Relaxed structures: P4/mmm TiAl(101) on C2/c GdNbO4(22-1)

7 cells of TiAl(101) on 2 of GdNbO4(22-1), with [12-1] along [102]; the film is strained by +2.3% and +0.8% in the plane and −0.5% along its normal. The learned potential PET-MAD placed the film on the substrate, for up to three pairs of terminations. DFT then relaxed up to 6 Å on each side of the interface, with the rest of the substrate held and the rest of the film rigid, and the same atoms of each slab alone.

The strained slab of P4/mmm TiAl(101) alone (35 Al and 35 Ti atoms), relaxed in r2SCAN+rVV10:
70
Lattice="-0.1828 7.6376 0 -13.0988 0 0 0 0 22.4" pbc="T T F"
Al -8.183 0.367 6.56
Al -0.724 1.458 6.56
Al -6.364 2.549 6.559
Al -12.004 3.64 6.559
Al -4.545 4.731 6.56
Al -10.185 5.822 6.559
Al -2.726 6.913 6.559
Ti -11.018 0.935 6.69
Ti -3.559 2.026 6.691
Ti -9.199 3.118 6.691
Ti -1.74 4.209 6.691
Ti -7.38 5.3 6.691
Ti -13.02 6.391 6.691
Ti -5.561 7.482 6.69
Al -12.644 0.43 8.9
Ti -2.362 0.969 8.915
Al -5.185 1.522 8.901
Ti -8.002 2.06 8.915
Al -10.825 2.613 8.9
Ti -0.543 3.151 8.915
Al -3.366 3.704 8.9
Ti -6.183 4.242 8.915
Al -9.006 4.795 8.9
Ti -11.823 5.333 8.915
Al -1.547 5.886 8.9
Ti -4.364 6.424 8.915
Al -7.187 6.977 8.9
Ti -10.004 7.515 8.915
Al -3.978 0.469 11.199
Ti -6.798 1.015 11.199
Al -9.618 1.56 11.199
Ti -12.438 2.106 11.199
Al -2.159 2.652 11.199
Ti -4.979 3.197 11.199
Al -7.799 3.743 11.199
Ti -10.619 4.288 11.199
Al -0.34 4.834 11.199
Ti -3.16 5.379 11.199
Al -5.98 5.925 11.199
Ti -8.8 6.47 11.199
Al -11.62 7.016 11.199
Ti -1.341 7.561 11.199
Al -8.407 0.5 13.497
Ti -11.225 1.042 13.473
Al -0.948 1.591 13.497
Ti -3.766 2.133 13.473
Al -6.588 2.682 13.497
Ti -9.406 3.224 13.473
Al -12.228 3.773 13.497
Ti -1.947 4.315 13.473
Al -4.769 4.864 13.497
Ti -7.587 5.406 13.473
Al -10.409 5.955 13.497
Ti -13.227 6.497 13.473
Al -2.95 7.046 13.497
Ti -5.768 7.588 13.473
Ti -2.567 1.065 15.733
Ti -8.207 2.156 15.733
Ti -0.748 3.247 15.733
Ti -6.388 4.338 15.733
Ti -12.028 5.429 15.733
Ti -4.569 6.521 15.733
Ti -10.209 7.612 15.733
Al -12.855 0.537 15.842
Al -5.396 1.628 15.842
Al -11.036 2.719 15.842
Al -3.577 3.811 15.842
Al -9.217 4.902 15.842
Al -1.758 5.993 15.842
Al -7.398 7.084 15.842
